Relaxed structures from a DFT study of these cases:
- a 2-atom Rh cluster on hydroxylated α-Al2O3(0001), with 15.3 bridging OH per nm²
- a single Rh adatom on hydroxylated α-Al2O3(0001), with 15.3 bridging OH per nm²
- a 3-atom Rh cluster on hydroxylated α-Al2O3(0001), with 15.3 bridging OH per nm²
- a 4-atom Rh cluster on hydroxylated α-Al2O3(0001), with 15.3 bridging OH per nm²
- a 5-atom Rh cluster on hydroxylated α-Al2O3(0001), with 15.3 bridging OH per nm²
- a 6-atom Rh cluster on hydroxylated α-Al2O3(0001), with 15.3 bridging OH per nm²

They can include metastable forms and reference structures, such as a clean host or a free molecule. Learned potentials proposed many of the starting structures, and made any amorphous part.

A slab (Al49H21O84Rh4, net moment 6 μB), relaxed in r2SCAN+rVV10 with the first 35 atoms held:
158
Lattice="12.5758 0 0 -6.2879 10.891 0 0 0 26" pbc="T T F"
Al 0.001 0 2
Al 8.085 1.556 2
Al 3.594 3.112 2
Al -0.897 4.668 2
Al 7.187 6.224 2
Al 2.696 7.78 2
Al -1.796 9.336 2
O 11.002 0.59 2.137
O 1.299 1.069 2.137
O 3.871 1.453 2.137
O 6.511 2.146 2.137
O 9.383 2.625 2.137
O -0.621 3.009 2.137
O 2.019 3.702 2.137
O 4.892 4.181 2.137
O 7.464 4.565 2.137
O -2.472 5.258 2.137
O 0.401 5.737 2.137
O 2.972 6.121 2.137
O 5.612 6.814 2.137
O -4.091 7.293 2.137
O -1.519 7.677 2.137
O 1.121 8.369 2.137
O 3.994 8.848 2.137
O 6.565 9.233 2.137
O -3.37 9.925 2.137
O -0.498 10.404 2.137
O 2.074 10.788 2.137
Al 5.39 1.038 3.002
Al 0.899 2.594 3.002
Al 8.984 4.149 3.002
Al 4.492 5.705 3.002
Al 0.001 7.261 3.002
Al -4.49 8.817 3.002
Al 3.594 10.373 3.002
Al 2.696 0.519 3.281
Al 10.78 2.075 3.279
Al 6.289 3.633 3.282
Al 1.8 5.187 3.282
Al -2.695 6.743 3.282
Al 5.389 8.297 3.28
Al 0.898 9.852 3.282
O 4.276 0.066 4.279
O 6.788 0.56 4.282
O 9.592 0.933 4.279
O -0.212 1.623 4.269
O 2.305 2.117 4.278
O 5.111 2.49 4.284
O 7.871 3.179 4.281
O 10.383 3.673 4.279
O 0.623 4.045 4.28
O 3.383 4.735 4.278
O 5.893 5.229 4.281
O 8.703 5.602 4.281
O -1.112 6.284 4.287
O 1.396 6.78 4.286
O 4.204 7.158 4.282
O 6.969 7.844 4.275
O -3.093 8.337 4.281
O -0.288 8.71 4.282
O 2.473 9.399 4.281
O 4.986 9.89 4.27
O -4.778 10.263 4.274
Al 12.57 0 5.13
Al 8.085 1.559 5.151
Al 3.6 3.119 5.157
Al -0.888 4.66 5.154
Al 7.187 6.227 5.157
Al 2.692 7.777 5.159
Al -1.8 9.335 5.154
Al 5.397 1.041 5.61
Al 0.918 2.592 5.609
Al 8.991 4.155 5.606
Al 4.493 5.711 5.616
Al -0.007 7.25 5.617
Al -4.503 8.819 5.609
Al 3.583 10.368 5.609
O 11.19 0.475 6.431
O 1.127 0.942 6.438
O -0.618 3.227 6.441
O 8.348 0.107 6.471
O 3.884 1.664 6.468
O 6.721 2.038 6.475
O 9.207 2.524 6.468
O 2.236 3.593 6.463
O 4.717 4.08 6.472
O 7.479 4.794 6.461
O -2.281 5.148 6.482
O 0.215 5.623 6.492
O 2.973 6.336 6.476
O 5.788 6.714 6.475
O 8.279 7.194 6.462
O -1.528 7.886 6.476
O 1.286 8.259 6.474
O 3.775 8.749 6.472
O 6.543 9.433 6.455
O -3.191 9.817 6.469
O -0.696 10.304 6.471
Al 2.702 0.524 7.404
Al 10.8 2.064 7.372
Al 6.326 3.653 7.372
Al 1.831 5.166 7.405
Al -2.719 6.735 7.388
Al 5.34 8.301 7.421
Al 0.865 9.852 7.392
Al 8.139 1.543 7.72
Al 3.647 3.079 7.734
Al -0.896 4.655 7.725
Al 7.17 6.269 7.738
Al 2.656 7.8 7.736
Al -1.822 9.341 7.726
Al 6.287 10.859 7.672
H 0.463 2.135 8.431
O -0.322 1.557 8.485
O 2.449 2.002 8.547
O -2.978 8.213 8.544
O 6.899 0.507 8.606
O 9.668 1.133 8.596
H 5.568 1.81 8.605
O 5.207 2.708 8.599
O 7.82 3.128 8.594
O 0.65 4.22 8.552
O 3.313 4.652 8.618
O 6.161 5.062 8.624
O 8.712 5.85 8.622
O -1.249 6.221 8.638
O 1.64 6.599 8.643
O 4.179 7.418 8.638
O 6.756 7.8 8.61
O -0.306 8.982 8.647
O 2.243 9.343 8.607
H -4.589 9.467 8.586
O 5.1 9.831 8.559
O -4.777 10.426 8.6
O -2.3 10.8 8.646
H 9.876 0.185 8.664
O -1.925 3.493 8.652
H 8.67 4.887 8.666
H 4.182 6.457 8.701
H -0.285 8.022 8.718
H 9.726 3.539 8.917
H 5.25 5.095 8.927
H 0.711 6.62 8.89
H 4.673 0.414 9.076
H 7.378 3.115 9.449
H 7.153 0.231 9.49
H 2.359 1.821 9.511
H 0.72 3.958 9.481
H 2.932 4.583 9.499
H -1.678 6.04 9.481
H 6.416 7.677 9.5
H -2.956 8.041 9.485
H 1.904 9.149 9.484
H 5.259 9.73 9.507
Rh -0.71 1.786 10.64
Rh 1.41 0.083 10.769
Rh 1.307 2.208 11.974
Rh 12.29 0.253 12.482

A slab (Al49H21O84Rh4, net moment 6 μB), relaxed in r2SCAN+rVV10 with the first 35 atoms held:
158
Lattice="12.5758 0 0 -6.2879 10.891 0 0 0 26" pbc="T T F"
Al 0.001 0 2
Al 8.085 1.556 2
Al 3.594 3.112 2
Al -0.897 4.668 2
Al 7.187 6.224 2
Al 2.696 7.78 2
Al -1.796 9.336 2
O 11.002 0.59 2.137
O 1.299 1.069 2.137
O 3.871 1.453 2.137
O 6.511 2.146 2.137
O 9.383 2.625 2.137
O -0.621 3.009 2.137
O 2.019 3.702 2.137
O 4.892 4.181 2.137
O 7.464 4.565 2.137
O -2.472 5.258 2.137
O 0.401 5.737 2.137
O 2.972 6.121 2.137
O 5.612 6.814 2.137
O -4.091 7.293 2.137
O -1.519 7.677 2.137
O 1.121 8.369 2.137
O 3.994 8.848 2.137
O 6.565 9.233 2.137
O -3.37 9.925 2.137
O -0.498 10.404 2.137
O 2.074 10.788 2.137
Al 5.39 1.038 3.002
Al 0.899 2.594 3.002
Al 8.984 4.149 3.002
Al 4.492 5.705 3.002
Al 0.001 7.261 3.002
Al -4.49 8.817 3.002
Al 3.594 10.373 3.002
Al 2.696 0.518 3.279
Al 10.78 2.075 3.28
Al 6.29 3.631 3.281
Al 1.797 5.188 3.28
Al -2.695 6.743 3.279
Al 5.39 8.298 3.284
Al 0.899 9.854 3.282
O 4.277 0.064 4.278
O 6.791 0.558 4.279
O 9.601 0.933 4.284
O -0.217 1.619 4.278
O 2.296 2.115 4.275
O 5.109 2.49 4.277
O 7.868 3.177 4.282
O 10.379 3.671 4.273
O 0.614 4.043 4.275
O 3.38 4.734 4.279
O 5.889 5.226 4.282
O 8.695 5.6 4.278
O -1.117 6.29 4.272
O 1.402 6.783 4.279
O 4.206 7.156 4.285
O 6.968 7.845 4.282
O -3.094 8.337 4.277
O -0.282 8.711 4.278
O 2.481 9.402 4.284
O 4.993 9.897 4.285
O -4.774 10.267 4.278
Al 0.006 0.001 5.149
Al 3.596 3.11 5.141
Al -0.901 4.668 5.141
Al 8.087 1.554 5.153
Al 7.185 6.222 5.155
Al 2.695 7.78 5.159
Al -1.796 9.333 5.151
Al 5.393 1.034 5.612
Al 0.898 2.596 5.605
Al 8.974 4.152 5.609
Al 4.49 5.704 5.616
Al -0.004 7.266 5.608
Al -4.493 8.814 5.611
Al 3.596 10.372 5.619
O 3.869 1.671 6.445
O -0.635 3.22 6.448
O 0.201 5.631 6.439
O 8.369 0.12 6.473
O 11.189 0.484 6.492
O 1.109 0.959 6.458
O 6.699 2.03 6.468
O 9.195 2.523 6.466
O 2.216 3.604 6.453
O 4.704 4.076 6.481
O 7.457 4.787 6.467
O -2.295 5.147 6.458
O 2.972 6.33 6.482
O 5.793 6.7 6.473
O 8.294 7.185 6.465
O -1.522 7.9 6.458
O 1.311 8.254 6.468
O 3.81 8.74 6.477
O 6.563 9.454 6.467
O -3.185 9.809 6.461
O -0.677 10.295 6.463
Al 2.706 0.501 7.393
Al 10.766 2.086 7.384
Al 6.297 3.624 7.4
Al 1.769 5.186 7.371
Al -2.699 6.744 7.387
Al 5.39 8.293 7.4
Al 0.905 9.848 7.395
Al 12.571 0.001 7.716
Al 8.069 1.57 7.726
Al 3.589 3.102 7.696
Al -0.935 4.697 7.706
Al 7.161 6.24 7.73
Al 2.675 7.788 7.741
Al -1.811 9.351 7.721
H 0.404 2.203 8.414
O 2.434 1.994 8.518
O 0.612 4.222 8.49
O 6.951 0.44 8.615
O 9.624 1.121 8.59
O -0.33 1.586 8.63
O 5.12 2.641 8.554
O 7.668 3.094 8.628
O -2.037 3.558 8.606
O 6.031 5.106 8.615
O 8.703 5.764 8.566
O -1.329 6.212 8.614
O 1.535 6.651 8.58
H -0.575 6.824 8.642
O 4.217 7.32 8.582
O 6.763 7.764 8.629
O -2.949 8.224 8.598
O -0.273 8.876 8.569
O 2.274 9.312 8.636
O 5.153 9.793 8.628
O -4.763 10.436 8.579
O -2.219 10.864 8.616
H 4.801 0.608 8.665
H 8.416 3.716 8.652
O 3.183 4.61 8.701
H 3.938 5.233 8.714
H 7.52 8.375 8.658
H 3.03 9.921 8.675
H 7.333 0.16 9.45
H -2.584 7.954 9.443
H 9.725 1.456 9.483
H 2.53 1.869 9.478
H 5.264 2.792 9.488
H -1.668 3.38 9.481
H 0.731 4.268 9.462
H 6.397 4.825 9.457
H 8.881 5.999 9.476
H 1.706 6.393 9.491
H 4.371 7.568 9.494
H -0.121 9.138 9.477
H 5.548 9.499 9.453
H -4.575 10.703 9.484
Rh 0.276 2.051 10.763
Rh 2.535 3.986 10.77
Rh 0.496 4.069 12.081
Rh 2.171 2.118 12.263

A slab (Al49H21O84Rh4, net moment 6 μB), relaxed in r2SCAN+rVV10 with the first 35 atoms held:
158
Lattice="12.5758 0 0 -6.2879 10.891 0 0 0 26" pbc="T T F"
Al 0.001 0 2
Al 8.085 1.556 2
Al 3.594 3.112 2
Al -0.897 4.668 2
Al 7.187 6.224 2
Al 2.696 7.78 2
Al -1.796 9.336 2
O 11.002 0.59 2.137
O 1.299 1.069 2.137
O 3.871 1.453 2.137
O 6.511 2.146 2.137
O 9.383 2.625 2.137
O -0.621 3.009 2.137
O 2.019 3.702 2.137
O 4.892 4.181 2.137
O 7.464 4.565 2.137
O -2.472 5.258 2.137
O 0.401 5.737 2.137
O 2.972 6.121 2.137
O 5.612 6.814 2.137
O -4.091 7.293 2.137
O -1.519 7.677 2.137
O 1.121 8.369 2.137
O 3.994 8.848 2.137
O 6.565 9.233 2.137
O -3.37 9.925 2.137
O -0.498 10.404 2.137
O 2.074 10.788 2.137
Al 5.39 1.038 3.002
Al 0.899 2.594 3.002
Al 8.984 4.149 3.002
Al 4.492 5.705 3.002
Al 0.001 7.261 3.002
Al -4.49 8.817 3.002
Al 3.594 10.373 3.002
Al 2.697 0.52 3.28
Al 10.779 2.075 3.28
Al 6.288 3.63 3.283
Al 1.798 5.186 3.283
Al -2.693 6.742 3.281
Al 5.389 8.297 3.279
Al 0.899 9.854 3.28
O 4.277 0.066 4.279
O 6.788 0.561 4.278
O 9.595 0.935 4.277
O -0.213 1.625 4.273
O 2.299 2.115 4.28
O 5.106 2.49 4.28
O 7.868 3.179 4.284
O 10.383 3.669 4.283
O 0.614 4.043 4.284
O 3.378 4.732 4.283
O 5.891 5.229 4.284
O 8.701 5.601 4.284
O -1.114 6.286 4.283
O 1.399 6.779 4.279
O 4.209 7.153 4.279
O 6.972 7.841 4.279
O -3.093 8.335 4.278
O -0.284 8.71 4.278
O 2.475 9.402 4.274
O 4.99 9.897 4.272
O -4.774 10.269 4.273
Al 0.001 0.003 5.131
Al 2.693 7.78 5.149
Al 8.082 1.555 5.154
Al 3.596 3.11 5.159
Al -0.897 4.665 5.157
Al 7.189 6.223 5.154
Al -1.793 9.334 5.151
Al 5.388 1.038 5.614
Al 0.9 2.593 5.612
Al 8.98 4.151 5.614
Al 4.488 5.704 5.616
Al -0.003 7.257 5.615
Al -4.487 8.818 5.604
Al 3.589 10.38 5.608
O 11.198 0.506 6.443
O 3.79 8.733 6.434
O 6.555 9.442 6.433
O 8.361 0.122 6.463
O 1.112 0.961 6.463
O 3.87 1.678 6.467
O 6.693 2.034 6.472
O 9.192 2.52 6.47
O -0.617 3.218 6.484
O 2.205 3.586 6.473
O 4.707 4.077 6.473
O 7.461 4.793 6.471
O -2.286 5.14 6.474
O 0.215 5.624 6.472
O 2.974 6.341 6.472
O 5.797 6.708 6.487
O 8.293 7.192 6.481
O -1.521 7.895 6.466
O 1.3 8.25 6.467
O -3.178 9.812 6.453
O -0.679 10.297 6.463
Al 2.707 0.513 7.395
Al 10.765 2.072 7.383
Al 6.286 3.63 7.397
Al 1.803 5.18 7.398
Al -2.685 6.738 7.399
Al 5.357 8.306 7.363
Al 0.901 9.848 7.388
Al 8.058 1.575 7.731
Al 3.57 3.125 7.737
Al -0.911 4.683 7.734
Al 7.168 6.239 7.729
Al 2.67 7.791 7.723
Al -1.812 9.355 7.72
Al 6.284 10.881 7.678
H 7.575 8.419 8.521
O 5.069 9.801 8.458
O -4.75 10.407 8.503
O 6.941 0.44 8.614
O 9.614 1.108 8.56
O 2.43 1.991 8.603
O 5.115 2.66 8.572
O 7.658 3.1 8.629
O -2.038 3.541 8.601
O 0.626 4.199 8.578
O 3.17 4.648 8.635
O 6.042 5.129 8.624
O 8.706 5.771 8.578
O -1.323 6.202 8.634
O 1.551 6.661 8.615
O 4.222 7.353 8.588
O -2.952 8.228 8.594
O -0.275 8.874 8.567
O 2.274 9.321 8.614
H 3.034 9.929 8.609
O -2.213 10.873 8.621
H 4.826 0.598 8.657
O -0.375 1.499 8.697
H 0.378 2.127 8.666
H 8.413 3.711 8.652
H 3.923 5.261 8.676
H -0.576 6.823 8.671
O 6.813 7.815 8.653
H 7.325 0.155 9.447
H 5.153 9.693 9.434
H 9.788 1.216 9.498
H 2.731 1.692 9.465
H 5.277 2.881 9.489
H -1.742 3.296 9.48
H 0.796 4.452 9.486
H 6.415 4.836 9.459
H 8.89 5.999 9.489
H 1.94 6.391 9.45
H 4.347 7.693 9.484
H -2.637 7.999 9.471
H -0.116 9.127 9.476
H -4.655 10.472 9.466
Rh -0.29 0.58 10.783
Rh 6.526 8.585 10.773
Rh 4.779 9.758 11.992
Rh -5.284 10.212 12.389

A slab (Al49H21O84Rh4, net moment 6 μB), relaxed in PBEsol with the first 35 atoms held:
158
Lattice="12.5758 0 0 -6.2879 10.891 0 0 0 26" pbc="T T F"
Al 0.001 0 2
Al 8.085 1.556 2
Al 3.594 3.112 2
Al -0.897 4.668 2
Al 7.187 6.224 2
Al 2.696 7.78 2
Al -1.796 9.336 2
O 11.002 0.59 2.137
O 1.299 1.069 2.137
O 3.871 1.453 2.137
O 6.511 2.146 2.137
O 9.383 2.625 2.137
O -0.621 3.009 2.137
O 2.019 3.702 2.137
O 4.892 4.181 2.137
O 7.464 4.565 2.137
O -2.472 5.258 2.137
O 0.401 5.737 2.137
O 2.972 6.121 2.137
O 5.612 6.814 2.137
O -4.091 7.293 2.137
O -1.519 7.677 2.137
O 1.121 8.369 2.137
O 3.994 8.848 2.137
O 6.565 9.233 2.137
O -3.37 9.925 2.137
O -0.498 10.404 2.137
O 2.074 10.788 2.137
Al 5.39 1.038 3.002
Al 0.899 2.594 3.002
Al 8.984 4.149 3.002
Al 4.492 5.705 3.002
Al 0.001 7.261 3.002
Al -4.49 8.817 3.002
Al 3.594 10.373 3.002
Al 2.696 0.518 3.291
Al 10.78 2.075 3.292
Al 6.29 3.631 3.292
Al 1.797 5.188 3.292
Al -2.695 6.743 3.291
Al 5.39 8.298 3.296
Al 0.899 9.854 3.294
O 4.276 0.066 4.287
O 6.79 0.557 4.288
O 9.604 0.932 4.294
O -0.218 1.621 4.288
O 2.294 2.113 4.286
O 5.111 2.49 4.287
O 7.867 3.178 4.291
O 10.378 3.669 4.284
O 0.617 4.043 4.286
O 3.378 4.736 4.289
O 5.887 5.224 4.291
O 8.698 5.6 4.287
O -1.118 6.291 4.282
O 1.401 6.781 4.289
O 4.208 7.155 4.295
O 6.967 7.847 4.292
O -3.095 8.336 4.286
O -0.279 8.711 4.287
O 2.48 9.403 4.294
O 4.991 9.895 4.296
O -4.772 10.267 4.287
Al 0.007 0.002 5.164
Al 8.087 1.553 5.167
Al 3.596 3.109 5.154
Al -0.902 4.667 5.156
Al 7.186 6.222 5.168
Al 2.695 7.78 5.174
Al -1.796 9.333 5.164
Al 5.392 1.033 5.624
Al 0.898 2.596 5.619
Al 8.973 4.152 5.621
Al 4.489 5.704 5.628
Al -0.004 7.265 5.62
Al -4.493 8.814 5.623
Al 3.596 10.371 5.632
O 8.368 0.121 6.49
O 11.19 0.484 6.514
O 1.11 0.959 6.481
O 3.867 1.671 6.463
O 6.699 2.03 6.488
O 9.194 2.523 6.486
O -0.634 3.22 6.47
O 2.217 3.604 6.477
O 4.705 4.076 6.499
O 7.457 4.788 6.484
O -2.295 5.146 6.479
O 0.201 5.629 6.46
O 2.972 6.33 6.502
O 5.793 6.699 6.493
O 8.294 7.184 6.483
O -1.523 7.901 6.476
O 1.311 8.252 6.49
O 3.81 8.738 6.495
O 6.562 9.454 6.484
O -3.186 9.809 6.482
O -0.676 10.294 6.48
Al 2.706 0.501 7.42
Al 10.763 2.087 7.408
Al 6.298 3.625 7.421
Al 1.768 5.188 7.396
Al -2.699 6.745 7.408
Al 5.39 8.292 7.421
Al 0.905 9.848 7.416
Al 3.592 3.103 7.723
Al -0.937 4.698 7.738
Al -1.813 9.352 7.749
Al 6.282 10.89 7.745
Al 8.066 1.571 7.755
Al 7.159 6.241 7.757
Al 2.673 7.788 7.77
H 0.417 2.223 8.438
O 0.618 4.207 8.523
O 9.625 1.108 8.621
O 2.424 1.996 8.555
O 5.126 2.622 8.581
O -2.039 3.551 8.647
O 6.024 5.103 8.649
O 8.706 5.747 8.594
O -1.327 6.222 8.647
O 1.525 6.649 8.614
O 4.222 7.301 8.611
O -2.956 8.219 8.634
O -0.27 8.86 8.598
O -4.762 10.422 8.614
O -2.214 10.873 8.647
O 6.947 0.433 8.653
H 4.816 0.629 8.685
O -0.324 1.591 8.667
O 7.673 3.104 8.661
H 8.433 3.735 8.672
O 3.202 4.624 8.737
H 3.969 5.259 8.738
H -0.557 6.84 8.662
O 6.768 7.773 8.662
H 7.538 8.392 8.681
O 2.28 9.321 8.67
O 5.146 9.786 8.663
H 3.051 9.936 8.694
H 7.389 0.115 9.458
H 9.729 1.476 9.511
H 2.558 1.854 9.524
H 5.257 2.818 9.52
H -1.617 3.346 9.508
H 0.734 4.27 9.512
H 6.443 4.785 9.467
H 8.885 6.021 9.504
H 1.738 6.352 9.518
H 4.375 7.585 9.523
H -2.532 7.912 9.452
H -0.119 9.162 9.505
H 5.594 9.458 9.462
H -4.587 10.733 9.52
Rh 0.304 2.043 10.767
Rh 2.55 3.974 10.758
Rh 0.526 4.057 12.061
Rh 2.183 2.131 12.253

A slab (Al49H21O84Rh4, net moment 6 μB), relaxed in rev-vdW-DF2 with the first 35 atoms held:
158
Lattice="12.5758 0 0 -6.2879 10.891 0 0 0 26" pbc="T T F"
Al 0.001 0 2
Al 8.085 1.556 2
Al 3.594 3.112 2
Al -0.897 4.668 2
Al 7.187 6.224 2
Al 2.696 7.78 2
Al -1.796 9.336 2
O 11.002 0.59 2.137
O 1.299 1.069 2.137
O 3.871 1.453 2.137
O 6.511 2.146 2.137
O 9.383 2.625 2.137
O -0.621 3.009 2.137
O 2.019 3.702 2.137
O 4.892 4.181 2.137
O 7.464 4.565 2.137
O -2.472 5.258 2.137
O 0.401 5.737 2.137
O 2.972 6.121 2.137
O 5.612 6.814 2.137
O -4.091 7.293 2.137
O -1.519 7.677 2.137
O 1.121 8.369 2.137
O 3.994 8.848 2.137
O 6.565 9.233 2.137
O -3.37 9.925 2.137
O -0.498 10.404 2.137
O 2.074 10.788 2.137
Al 5.39 1.038 3.002
Al 0.899 2.594 3.002
Al 8.984 4.149 3.002
Al 4.492 5.705 3.002
Al 0.001 7.261 3.002
Al -4.49 8.817 3.002
Al 3.594 10.373 3.002
Al 2.696 0.518 3.299
Al 10.78 2.075 3.3
Al 6.29 3.631 3.3
Al 1.797 5.188 3.3
Al -2.695 6.743 3.299
Al 5.39 8.298 3.304
Al 0.899 9.854 3.301
O 4.275 0.065 4.297
O 6.792 0.557 4.298
O 9.603 0.934 4.304
O -0.219 1.62 4.298
O 2.296 2.113 4.295
O 5.111 2.492 4.297
O 7.866 3.177 4.301
O 10.379 3.669 4.293
O 0.616 4.044 4.295
O 3.378 4.735 4.299
O 5.889 5.224 4.301
O 8.697 5.601 4.297
O -1.119 6.291 4.292
O 1.402 6.78 4.299
O 4.208 7.157 4.305
O 6.966 7.846 4.302
O -3.093 8.335 4.296
O -0.28 8.713 4.298
O 2.479 9.402 4.304
O 4.993 9.894 4.305
O -4.773 10.268 4.297
Al 0.006 0.001 5.177
Al 8.087 1.554 5.181
Al 3.596 3.109 5.168
Al -0.901 4.668 5.17
Al 7.186 6.222 5.184
Al 2.695 7.78 5.187
Al -1.796 9.333 5.179
Al 5.393 1.033 5.641
Al 0.898 2.596 5.634
Al 8.974 4.152 5.638
Al 4.489 5.704 5.645
Al -0.004 7.266 5.637
Al -4.493 8.814 5.64
Al 3.595 10.371 5.648
O 8.367 0.119 6.512
O 11.188 0.485 6.532
O 1.111 0.959 6.5
O 3.868 1.67 6.485
O 6.698 2.032 6.508
O 9.196 2.522 6.506
O -0.635 3.219 6.49
O 2.215 3.605 6.495
O 4.707 4.076 6.52
O 7.457 4.786 6.507
O -2.296 5.148 6.498
O 0.204 5.63 6.48
O 2.972 6.329 6.523
O 5.793 6.701 6.514
O 8.296 7.185 6.505
O -1.523 7.899 6.499
O 1.309 8.255 6.509
O 3.812 8.739 6.516
O 6.561 9.453 6.507
O -3.187 9.811 6.502
O -0.675 10.295 6.503
Al 2.706 0.503 7.443
Al 10.765 2.086 7.433
Al 6.298 3.624 7.449
Al 1.77 5.187 7.422
Al -2.698 6.744 7.436
Al 5.391 8.293 7.449
Al 0.905 9.848 7.444
Al 3.591 3.105 7.749
Al 12.569 0.001 7.77
Al 8.067 1.571 7.781
Al -0.935 4.697 7.762
Al 7.16 6.241 7.784
Al 2.674 7.789 7.795
Al -1.812 9.352 7.776
H 0.417 2.217 8.483
O 9.626 1.107 8.649
O 2.423 2 8.585
O 5.123 2.626 8.613
O 0.617 4.206 8.554
O 8.706 5.75 8.626
O 1.523 6.654 8.642
O 4.22 7.304 8.642
O -0.271 8.862 8.629
O -4.761 10.423 8.638
O 6.94 0.44 8.678
H 4.817 0.623 8.726
O -0.327 1.589 8.695
O 7.674 3.1 8.692
O -2.047 3.559 8.668
H 8.432 3.728 8.715
O 6.019 5.108 8.677
O -1.324 6.218 8.678
H -0.559 6.836 8.706
O 6.768 7.771 8.693
O -2.961 8.226 8.66
H 7.535 8.388 8.723
O 2.28 9.318 8.7
O 5.141 9.794 8.69
H 3.046 9.933 8.739
O -2.214 10.872 8.678
O 3.198 4.621 8.764
H 3.962 5.253 8.773
H 7.334 0.153 9.517
H 2.555 1.855 9.55
H -1.67 3.37 9.55
H 0.731 4.284 9.536
H 6.399 4.819 9.523
H 8.883 5.996 9.544
H -2.582 7.948 9.51
H -0.119 9.133 9.545
H 5.546 9.494 9.52
H 9.73 1.442 9.552
H 5.262 2.8 9.555
H 1.719 6.389 9.558
H 4.373 7.562 9.562
H -4.579 10.697 9.553
Rh 2.551 3.988 10.843
Rh 0.268 2.029 10.852
Rh 0.499 4.069 12.152
Rh 2.177 2.117 12.343

A slab (Al49H21O84Rh5, net moment 7 μB), relaxed in r2SCAN+rVV10 with the first 35 atoms held:
159
Lattice="12.5758 0 0 -6.2879 10.891 0 0 0 26" pbc="T T F"
Al 0.001 0 2
Al 8.085 1.556 2
Al 3.594 3.112 2
Al -0.897 4.668 2
Al 7.187 6.224 2
Al 2.696 7.78 2
Al -1.796 9.336 2
O 11.002 0.59 2.137
O 1.299 1.069 2.137
O 3.871 1.453 2.137
O 6.511 2.146 2.137
O 9.383 2.625 2.137
O -0.621 3.009 2.137
O 2.019 3.702 2.137
O 4.892 4.181 2.137
O 7.464 4.565 2.137
O -2.472 5.258 2.137
O 0.401 5.737 2.137
O 2.972 6.121 2.137
O 5.612 6.814 2.137
O -4.091 7.293 2.137
O -1.519 7.677 2.137
O 1.121 8.369 2.137
O 3.994 8.848 2.137
O 6.565 9.233 2.137
O -3.37 9.925 2.137
O -0.498 10.404 2.137
O 2.074 10.788 2.137
Al 5.39 1.038 3.002
Al 0.899 2.594 3.002
Al 8.984 4.149 3.002
Al 4.492 5.705 3.002
Al 0.001 7.261 3.002
Al -4.49 8.817 3.002
Al 3.594 10.373 3.002
Al 2.695 0.517 3.281
Al 10.778 2.074 3.282
Al 6.292 3.631 3.28
Al 1.796 5.189 3.279
Al -2.695 6.743 3.282
Al 5.391 8.299 3.282
Al 0.898 9.854 3.282
O 4.275 0.065 4.28
O 6.787 0.56 4.276
O 9.597 0.932 4.28
O -0.216 1.622 4.285
O 2.294 2.117 4.277
O 5.106 2.488 4.272
O 7.869 3.177 4.279
O 10.384 3.669 4.279
O 0.613 4.043 4.285
O 3.377 4.734 4.274
O 5.894 5.23 4.275
O 8.702 5.6 4.279
O -1.112 6.287 4.282
O 1.398 6.78 4.281
O 4.207 7.156 4.276
O 6.973 7.847 4.28
O -3.092 8.34 4.277
O -0.284 8.71 4.278
O 2.478 9.399 4.28
O 4.992 9.894 4.279
O -4.777 10.273 4.281
Al 3.597 3.113 5.126
Al 8.084 1.555 5.154
Al -0.903 4.666 5.153
Al 7.194 6.225 5.156
Al 2.696 7.781 5.153
Al -1.795 9.332 5.155
Al 6.285 10.887 5.157
Al 5.392 1.034 5.61
Al 0.891 2.595 5.605
Al 8.98 4.151 5.614
Al 4.504 5.714 5.6
Al -0.005 7.264 5.613
Al -4.494 8.816 5.615
Al 3.586 10.371 5.617
O 3.86 1.675 6.45
O 4.72 4.074 6.441
O 8.351 0.117 6.461
O 11.185 0.477 6.471
O 1.106 0.98 6.481
O 6.692 2.037 6.463
O 9.191 2.517 6.462
O -0.62 3.223 6.483
O 2.21 3.6 6.469
O 7.466 4.792 6.466
O -2.281 5.143 6.467
O 0.217 5.621 6.473
O 2.977 6.34 6.455
O 5.804 6.71 6.457
O 8.306 7.187 6.467
O -1.52 7.899 6.468
O 1.304 8.251 6.469
O 3.806 8.74 6.466
O 6.568 9.463 6.47
O -3.191 9.815 6.466
O -0.687 10.296 6.463
Al 2.688 0.511 7.383
Al 10.748 2.059 7.392
Al 6.312 3.635 7.411
Al 1.803 5.203 7.353
Al -2.685 6.74 7.401
Al 5.394 8.296 7.396
Al 0.895 9.849 7.397
Al 12.551 0.018 7.737
Al 8.041 1.572 7.728
Al 3.649 3.121 7.664
Al -0.911 4.674 7.725
Al 7.174 6.248 7.73
Al 2.673 7.8 7.73
Al -1.822 9.367 7.73
H 1.664 2.625 8.539
O 5.134 2.651 8.546
H 4.005 5.322 8.502
O 4.048 0.018 8.602
O 6.913 0.441 8.597
O 9.57 1.086 8.559
O 2.458 2.062 8.61
O 7.668 3.099 8.624
O -2.053 3.558 8.595
O 0.664 4.145 8.592
O 3.255 4.69 8.577
O 6.013 5.127 8.56
O 8.713 5.771 8.57
O -1.301 6.19 8.629
O 1.546 6.639 8.59
O 4.215 7.315 8.552
O 6.765 7.765 8.627
O -2.943 8.227 8.605
O -0.287 8.883 8.574
O 2.26 9.312 8.629
O 5.135 9.771 8.604
O -4.768 10.483 8.586
H 4.8 0.632 8.66
O -0.517 1.498 8.668
H 8.415 3.719 8.654
H -0.559 6.818 8.66
H 7.517 8.379 8.671
H 3.01 9.93 8.663
H 0.077 2.224 8.866
H 7.255 0.193 9.459
H 9.775 1.279 9.473
H 5.165 2.867 9.498
H -1.811 3.338 9.495
H 0.824 4.435 9.502
H 6.131 4.914 9.49
H 8.86 5.999 9.487
H 1.854 6.421 9.481
H 4.38 7.453 9.486
H -2.599 7.98 9.466
H -0.12 9.128 9.484
H 5.487 9.499 9.454
H -4.569 10.763 9.486
Rh 2.963 2.054 10.746
Rh 3.241 4.472 10.754
Rh 4.978 3.071 12.02
Rh 2.831 2.085 13.087
Rh 3.159 4.441 13.108
